Relaxed surfaces of NiTiF8 (Pmmn)

Miller indices refer to the conventional cell with roughly a = 6.3 Å, b = 6.5 Å, c = 5.8 Å. A slab's termination, or an adsorbate's site, needn't be the most stable one. Unless it was free, the lattice is the bulk crystal's, which may come from another functional.

A (102) slab (64 F, 8 Ni and 8 Ti atoms), relaxed in r2SCAN+rVV10 with the first 28 atoms held:
80
Lattice="6.3373 0 0 0 13.9474 0 0 0 25.1441" pbc="T T F"
F 1.884 6.972 10.759
F 4.453 6.972 10.759
F 3.169 2.223 11.092
F 0 8.748 11.308
F 3.169 9.144 11.254
F 0 1.722 11.47
F 1.285 10.921 11.803
F 5.053 10.921 11.803
Ni 3.169 7.518 11.993
F 1.234 4.065 12.07
F 5.104 4.065 12.07
Ti 3.169 11.051 12.097
F 0 6.184 12.443
F 0 13.313 12.514
F 3.169 12.697 12.63
F 3.169 5.878 12.701
Ti 0 1.011 13.047
F 1.935 7.997 13.074
F 4.402 7.997 13.074
Ni 0 4.544 13.151
F 1.884 1.141 13.341
F 4.453 1.141 13.341
F 3.169 10.34 13.674
F 3.169 3.314 13.836
F 0 2.918 13.89
F 0 9.839 14.052
F 1.285 5.091 14.385
F 5.053 5.091 14.385
F 0 11.592 6.501
F 3.169 3.3 7.676
F 0 0.4 7.823
F 2.47 6.776 7.918
F 3.867 6.776 7.918
Ti 0 12.502 7.955
F 1.855 12.588 8.069
F 4.482 12.588 8.069
F 3.169 0.957 8.406
F 3.169 9.752 8.4
F 0 7.546 8.882
F 1.251 2.569 9.252
F 5.087 2.569 9.252
Ni 3.169 13.423 9.31
Ti 3.169 2.963 9.425
F 1.269 9.909 9.416
F 5.069 9.909 9.416
Ni 0 1.271 9.624
F 0 11.986 9.767
F 0 5.198 9.922
F 3.169 4.618 9.952
F 1.453 0.149 10.064
F 4.884 0.149 10.064
F 3.169 11.884 10.269
Ti 0 6.847 10.462
Ni 0 10.326 10.524
Ni 3.169 1.736 14.62
Ti 3.169 5.216 14.683
F 0 0.178 14.875
F 1.715 11.913 15.08
F 4.622 11.913 15.08
F 3.169 6.864 15.222
F 0 7.444 15.192
F 3.169 0.076 15.377
Ni 3.169 10.791 15.52
F 1.9 2.154 15.728
F 4.437 2.154 15.728
Ti 0 9.099 15.719
Ni 0 12.587 15.834
F 1.918 9.494 15.893
F 4.419 9.494 15.893
F 3.169 4.517 16.262
F 0 2.31 16.744
F 0 11.105 16.739
F 1.313 13.421 17.075
F 5.024 13.421 17.075
F 0.698 5.286 17.226
F 5.639 5.286 17.226
Ti 3.169 13.507 17.189
F 3.169 11.662 17.321
F 0 8.762 17.468
F 3.169 0.47 18.643

A (102) slab (64 F, 8 Ni and 8 Ti atoms), relaxed in r2SCAN+rVV10:
80
Lattice="6.3373 0 0 0 13.9474 0 0 0 27.2313" pbc="T T F"
F 0 13.256 7.206
F 1.241 1.867 7.856
F 5.096 1.867 7.856
F 0 10.917 8.318
F 0 3.855 8.554
Ti 0 12.584 8.794
Ni 0 2.202 8.979
F 1.913 12.643 9.098
F 4.424 12.643 9.098
F 3.169 0.916 9.491
F 0 0.442 9.578
F 0 7.477 9.894
F 3.169 4.301 10.025
F 1.303 2.525 10.291
F 5.035 2.525 10.291
Ni 3.169 13.26 10.311
Ti 3.169 2.638 10.495
F 1.234 9.85 10.49
F 5.103 9.85 10.49
F 0 11.967 10.834
F 0 5.151 11.018
F 3.169 11.669 11.097
F 1.959 13.843 11.377
F 4.378 13.843 11.377
Ti 0 6.815 11.483
Ni 0 10.342 11.559
F 1.896 6.929 11.767
F 4.441 6.929 11.767
F 3.169 2.544 12.21
F 0 8.713 12.31
F 3.169 9.122 12.258
F 0 1.698 12.553
F 1.285 10.902 12.8
F 5.052 10.902 12.8
Ni 3.169 7.496 13.007
Ti 3.169 11.036 13.087
F 1.232 4.07 13.151
F 5.105 4.07 13.151
F 0 6.196 13.497
F 3.169 12.696 13.579
F 3.169 5.866 13.734
F 0 13.313 13.652
Ti 0 1.027 14.145
F 1.937 7.992 14.08
F 4.401 7.992 14.08
Ni 0 4.566 14.224
F 1.883 1.16 14.431
F 4.454 1.16 14.431
F 3.169 10.364 14.679
F 3.169 3.349 14.921
F 0 2.941 14.974
F 0 9.518 15.021
F 1.272 5.134 15.464
F 5.065 5.134 15.464
Ni 3.169 1.72 15.673
Ti 3.169 5.247 15.748
F 1.21 12.166 15.854
F 5.128 12.166 15.854
F 0 0.393 16.134
F 3.169 6.911 16.214
F 3.169 0.095 16.397
F 1.934 2.212 16.741
F 4.403 2.212 16.741
Ti 0 9.424 16.736
F 1.866 9.538 16.94
F 4.471 9.538 16.94
Ni 0 12.75 16.92
F 0 7.761 17.206
F 3.169 4.585 17.337
F 0 11.146 17.741
F 3.169 11.62 17.653
F 1.255 13.367 18.133
F 5.082 13.367 18.133
Ni 3.169 9.861 18.253
Ti 3.169 13.425 18.437
F 3.169 8.208 18.677
F 3.169 1.145 18.913
F 1.927 10.195 19.375
F 4.41 10.195 19.375
F 3.169 12.754 20.025

A (101) slab (48 F, 6 Ni and 6 Ti atoms), relaxed in r2SCAN+rVV10:
60
Lattice="6.3373 0 0 0 8.5178 0 0 0 27.7214" pbc="T T F"
F 1.241 2.889 7.484
F 5.096 2.889 7.484
F 0 4.994 7.521
F 0 0.229 7.672
Ni 0 3.56 8.444
F 3.169 5.877 8.778
F 3.169 2.496 9.33
Ti 0 0.125 9.389
F 0 6.909 9.518
F 0 2.074 9.567
F 1.303 4.272 9.592
F 5.034 4.272 9.592
F 1.913 0.265 9.668
F 4.424 0.265 9.668
Ti 3.169 4.448 9.748
Ni 3.169 1.24 10.619
F 1.96 2.135 11.443
F 4.377 2.135 11.443
F 3.169 4.898 11.407
F 0 0.209 11.533
F 1.234 6.609 11.874
F 5.104 6.609 11.874
F 3.169 8.503 11.875
F 0 4.169 12.03
Ni 0 7.417 12.733
F 1.283 8.334 13.736
F 5.055 8.334 13.736
F 0 2.315 13.826
Ti 0 4.047 13.753
F 3.169 6.489 13.767
F 3.169 1.758 13.895
Ti 3.169 0.026 13.968
F 1.886 4.257 13.985
F 4.451 4.257 13.985
F 0 6.102 13.954
Ni 3.169 5.174 14.989
F 3.169 8.422 15.692
F 0 4.088 15.847
F 1.935 5.982 15.847
F 4.402 5.982 15.847
F 3.169 3.864 16.188
F 1.209 1.938 16.279
F 5.129 1.938 16.279
F 0 7.693 16.314
Ni 0 2.833 17.102
Ti 0 8.143 17.973
F 1.256 3.808 18.054
F 5.082 3.808 18.054
F 1.865 8.319 18.129
F 4.472 8.319 18.129
F 3.169 1.999 18.154
F 3.169 5.682 18.203
Ti 3.169 3.948 18.332
F 0 1.577 18.391
F 0 6.714 18.943
Ni 3.169 0.513 19.278
F 3.169 3.844 20.049
F 1.928 1.184 20.237
F 4.41 1.184 20.237
F 3.169 7.597 20.201

A (100) slab (32 F, 4 Ni and 4 Ti atoms), relaxed in r2SCAN+rVV10:
40
Lattice="5.6475 0 0 0 6.3373 0 0 0 27.837" pbc="T T F"
F 0.271 0 7.403
F 1.36 3.169 7.521
F 4.447 1.245 8.915
F 4.447 5.092 8.915
Ni 5.61 0 9.08
Ti 1.404 3.169 9.24
F 1.276 1.287 9.332
F 1.276 5.051 9.332
F 2.991 3.169 9.9
F 5.571 3.169 10.525
F 5.428 0 10.942
F 2.82 0 11.059
F 1.22 1.952 12.245
F 1.22 4.385 12.245
Ti 4.02 0 12.302
Ni 0.018 3.169 12.331
F 4.315 1.901 12.366
F 4.315 4.436 12.366
F 2.912 0 13.644
F 5.588 0 13.738
F 0.06 3.169 14.099
F 2.735 3.169 14.193
Ni 5.629 0 15.506
F 1.332 1.267 15.471
Ti 1.628 3.169 15.535
F 1.332 5.07 15.471
F 4.427 1.216 15.592
F 4.427 5.121 15.592
F 2.827 3.169 16.778
F 0.22 3.169 16.895
F 0.077 0 17.312
F 2.656 0 17.937
F 4.372 1.882 18.505
F 4.372 4.455 18.505
Ti 4.244 0 18.597
Ni 0.038 3.169 18.757
F 1.201 1.923 18.922
F 1.201 4.414 18.922
F 4.288 0 20.316
F 5.377 3.169 20.434

A (102) slab (96 F, 12 Ni and 12 Ti atoms), relaxed in r2SCAN+rVV10 with the first 50 atoms held:
120
Lattice="6.3373 0 0 0 13.9474 0 0 0 32.3951" pbc="T T F"
F 1.234 4.065 13.113
F 5.104 4.065 13.113
Ti 3.169 11.051 13.141
F 0 6.184 13.487
F 0 13.313 13.557
F 3.169 5.878 13.744
F 3.169 12.697 13.674
Ti 0 1.011 14.09
F 1.935 7.997 14.118
F 4.402 7.997 14.118
Ni 0 4.544 14.194
F 1.884 1.141 14.384
F 4.453 1.141 14.384
F 3.169 10.34 14.717
F 0 2.918 14.933
F 3.169 3.314 14.88
F 0 9.839 15.096
F 1.285 5.091 15.429
F 5.053 5.091 15.429
Ni 3.169 1.688 15.619
Ti 3.169 5.221 15.723
F 1.234 12.182 15.695
F 5.104 12.182 15.695
F 0 0.354 16.069
F 0 7.483 16.139
F 3.169 0.048 16.326
F 3.169 6.866 16.256
F 1.935 2.167 16.7
F 4.402 2.167 16.7
Ti 0 9.128 16.672
Ni 0 12.661 16.776
F 1.884 9.258 16.966
F 4.453 9.258 16.966
F 3.169 4.51 17.299
F 0 11.035 17.515
F 3.169 11.431 17.462
F 0 4.009 17.678
F 1.285 13.208 18.011
F 5.053 13.208 18.011
Ni 3.169 9.805 18.201
F 1.234 6.352 18.277
F 5.104 6.352 18.277
Ti 3.169 13.338 18.305
F 0 1.653 18.721
F 0 8.471 18.651
F 3.169 1.036 18.838
F 3.169 8.165 18.908
Ti 0 3.298 19.254
F 1.935 10.284 19.282
F 4.402 10.284 19.282
F 0 13.271 7.248
F 1.242 1.867 7.863
F 5.095 1.867 7.863
F 0 10.938 8.362
F 0 3.866 8.527
Ti 0 12.605 8.838
Ni 0 2.22 8.978
F 1.913 12.666 9.146
F 4.424 12.666 9.146
F 3.169 0.938 9.529
F 0 0.471 9.61
F 0 7.529 9.916
F 3.169 4.355 10.077
F 1.306 2.569 10.282
F 5.031 2.569 10.282
Ni 3.169 13.284 10.358
Ti 3.169 2.679 10.503
F 1.235 9.875 10.533
F 5.102 9.875 10.533
F 0 11.991 10.875
F 0 5.191 10.999
F 3.169 11.698 11.152
F 1.959 13.867 11.424
F 4.379 13.867 11.424
Ti 0 6.847 11.497
Ni 0 10.366 11.601
F 1.897 6.961 11.789
F 4.441 6.961 11.789
F 3.169 2.541 12.214
F 3.169 9.142 12.296
F 0 8.736 12.352
F 0 1.716 12.513
F 1.29 10.925 12.836
F 5.047 10.925 12.836
Ni 3.169 7.518 13.036
Ni 0 6.831 19.359
F 1.878 3.424 19.559
F 4.459 3.424 19.559
F 3.169 12.633 19.882
F 3.169 5.613 20.043
F 0 5.207 20.099
F 0 11.808 20.181
F 1.272 7.388 20.606
F 5.065 7.388 20.606
Ni 3.169 3.983 20.794
Ti 3.169 7.502 20.898
F 1.21 0.482 20.971
F 5.127 0.482 20.971
F 0 2.651 21.243
F 3.169 9.158 21.396
F 3.169 2.358 21.52
F 1.933 4.474 21.862
F 4.404 4.474 21.862
Ti 0 11.67 21.892
Ni 0 1.065 22.037
F 1.863 11.78 22.113
F 4.475 11.78 22.113
F 0 9.994 22.318
F 3.169 6.82 22.479
F 3.169 13.878 22.785
F 0 13.412 22.866
F 1.256 1.683 23.249
F 5.082 1.683 23.249
Ni 3.169 12.129 23.417
Ti 3.169 1.744 23.557
F 3.169 10.483 23.869
F 3.169 3.411 24.033
F 1.926 12.482 24.532
F 4.411 12.482 24.532
F 3.169 1.078 25.147
